Relaxed crystal structures

Ta2N3 (P-3m1), relaxed in r2SCAN:
{"group": "P-3m1", "cell": {"a": 3.16, "c": 7.115}, "sites": [["Ta", "2d", "1/3", "2/3", 0.1916], ["N", "1a", 0, 0, 0], ["N", "2d", "1/3", "2/3", 0.6911]]}

Ta2N3 (P63/mmc), relaxed in r2SCAN:
{"group": "P6_3/mmc", "cell": {"a": 3.026, "c": 16.046}, "sites": [["Ta", "4f", "1/3", "2/3", 0.6547], ["N", "2c", "1/3", "2/3", 0.25], ["N", "4f", "1/3", "2/3", 0.0929]]}

Ti2Ta3W2N8 (P63/mmc), relaxed in r2SCAN:
{"group": "P6_3/mmc", "cell": {"a": 2.945, "c": 42.675}, "sites": [["Ta", "2c", "1/3", "2/3", 0.25], ["Ta", "4f", "1/3", "2/3", 0.1824], ["Ti", "4e", 0, 0, 0.1207], ["W", "4f", "1/3", "2/3", 0.5584], ["N", "4f", "1/3", "2/3", 0.7165], ["N", "4f", "1/3", "2/3", 0.6507], ["N", "4f", "1/3", "2/3", 0.0915], ["N", "4f", "1/3", "2/3", 0.033]]}

Ti2Ta3W2N8 (P-6m2), relaxed in r2SCAN:
{"group": "P-6m2", "cell": {"a": 2.936, "c": 20.335}, "sites": [["Ta", "1c", "1/3", "2/3", 0], ["Ta", "2h", "1/3", "2/3", 0.142], ["Ti", "2g", 0, 0, 0.2717], ["W", "2i", "2/3", "1/3", 0.4037], ["N", "2i", "2/3", "1/3", 0.0705], ["N", "2i", "2/3", "1/3", 0.2088], ["N", "2h", "1/3", "2/3", 0.3403], ["N", "2h", "1/3", "2/3", 0.4654]]}

Ta3Nb4N8 (P-6m2), relaxed in r2SCAN:
{"group": "P-6m2", "cell": {"a": 2.962, "c": 21.135}, "sites": [["Ta", "1c", "1/3", "2/3", 0], ["Ta", "2h", "1/3", "2/3", 0.1362], ["Nb", "2h", "1/3", "2/3", 0.2724], ["Nb", "2h", "1/3", "2/3", 0.4078], ["N", "2i", "2/3", "1/3", 0.0679], ["N", "2i", "2/3", "1/3", 0.2031], ["N", "2i", "2/3", "1/3", 0.3384], ["N", "2i", "2/3", "1/3", 0.4676]]}

TaNbN3 (Pmmn), relaxed in r2SCAN:
{"group": "Pmmn", "origin": 2, "cell": {"a": 2.977, "b": 2.97, "c": 11.587}, "sites": [["Ta", "2a", 0.25, 0.25, 0.1216], ["Nb", "2a", 0.25, 0.25, 0.6213], ["N", "2a", 0.25, 0.25, 0.9302], ["N", "2a", 0.25, 0.25, 0.4291], ["N", "2b", 0.25, 0.75, 0.2489]]}

Ta7Nb12N20 (P-6m2), relaxed in r2SCAN:
{"group": "P-6m2", "cell": {"a": 2.953, "c": 55.708}, "sites": [["Ta", "1c", "1/3", "2/3", 0], ["Nb", "2h", "1/3", "2/3", 0.0517], ["Nb", "2h", "1/3", "2/3", 0.1033], ["Ta", "2h", "1/3", "2/3", 0.155], ["Nb", "2h", "1/3", "2/3", 0.2067], ["Nb", "2h", "1/3", "2/3", 0.2583], ["Ta", "2h", "1/3", "2/3", 0.31], ["Nb", "2h", "1/3", "2/3", 0.3617], ["Ta", "2h", "1/3", "2/3", 0.4135], ["Nb", "2h", "1/3", "2/3", 0.4649], ["N", "2i", "2/3", "1/3", 0.0256], ["N", "2i", "2/3", "1/3", 0.0775], ["N", "2i", "2/3", "1/3", 0.1294], ["N", "2i", "2/3", "1/3", 0.1806], ["N", "2i", "2/3", "1/3", 0.2325], ["N", "2i", "2/3", "1/3", 0.2844], ["N", "2i", "2/3", "1/3", 0.3356], ["N", "2i", "2/3", "1/3", 0.3876], ["N", "2i", "2/3", "1/3", 0.4383], ["N", "2i", "2/3", "1/3", 0.4877]]}

Ta3Mo2Si2N8 (P63/mmc), relaxed in r2SCAN:
{"group": "P6_3/mmc", "cell": {"a": 2.921, "c": 43.007}, "sites": [["Ta", "2c", "1/3", "2/3", 0.25], ["Mo", "4f", "1/3", "2/3", 0.1837], ["Ta", "4f", "1/3", "2/3", 0.1178], ["Si", "4f", "1/3", "2/3", 0.5477], ["N", "4f", "1/3", "2/3", 0.7172], ["N", "4f", "1/3", "2/3", 0.6519], ["N", "4f", "1/3", "2/3", 0.5883], ["N", "4f", "1/3", "2/3", 0.0362]]}

Ta7Nb12N20 (P-6m2), relaxed in PBEsol:
{"group": "P-6m2", "cell": {"a": 2.937, "c": 55.389}, "sites": [["Ta", "1c", "1/3", "2/3", 0], ["Nb", "2h", "1/3", "2/3", 0.0517], ["Nb", "2h", "1/3", "2/3", 0.1033], ["Ta", "2h", "1/3", "2/3", 0.1549], ["Nb", "2h", "1/3", "2/3", 0.2066], ["Nb", "2h", "1/3", "2/3", 0.2582], ["Ta", "2h", "1/3", "2/3", 0.3099], ["Nb", "2h", "1/3", "2/3", 0.3616], ["Ta", "2h", "1/3", "2/3", 0.4133], ["Nb", "2h", "1/3", "2/3", 0.4648], ["N", "2i", "2/3", "1/3", 0.0257], ["N", "2i", "2/3", "1/3", 0.0775], ["N", "2i", "2/3", "1/3", 0.1293], ["N", "2i", "2/3", "1/3", 0.1806], ["N", "2i", "2/3", "1/3", 0.2324], ["N", "2i", "2/3", "1/3", 0.2842], ["N", "2i", "2/3", "1/3", 0.3355], ["N", "2i", "2/3", "1/3", 0.3874], ["N", "2i", "2/3", "1/3", 0.4383], ["N", "2i", "2/3", "1/3", 0.4877]]}

Ta7Nb12N20 (R-3m), relaxed in r2SCAN:
{"group": "R-3m", "cell": {"a": 5.945, "c": 41.47}, "sites": [["Ta", "9e", 0.5, 0, 0], ["Ta", "6c", 0, 0, 0.2688], ["Ta", "6c", 0, 0, 0.1999], ["Nb", "18h", 0.1656, 0.8344, 0.0636], ["Nb", "18h", 0.1673, 0.8327, 0.1328], ["N", "6c", 0, 0, 0.3651], ["N", "18h", 0.83, 0.17, 0.0314], ["N", "6c", 0, 0, 0.4318], ["N", "18h", 0.8317, 0.1683, 0.0986], ["N", "3b", 0, 0, 0.5], ["N", "9d", 0.5, 0, 0.5]]}

Ta7Nb12N20 (P63/mmc), relaxed in r2SCAN:
{"group": "P6_3/mmc", "cell": {"a": 5.935, "c": 27.848}, "sites": [["Ta", "6g", 0.5, 0, 0], ["Ta", "4f", "1/3", "2/3", 0.5961], ["Ta", "4f", "1/3", "2/3", 0.6985], ["Nb", "12k", 0.1657, 0.3314, 0.0948], ["Nb", "12k", 0.1673, 0.3346, 0.1983], ["N", "4f", "1/3", "2/3", 0.0474], ["N", "12k", 0.8303, 0.6606, 0.0468], ["N", "4f", "1/3", "2/3", 0.147], ["N", "12k", 0.832, 0.664, 0.1471], ["N", "2c", "1/3", "2/3", 0.25], ["N", "6h", 0.831, 0.662, 0.25]]}
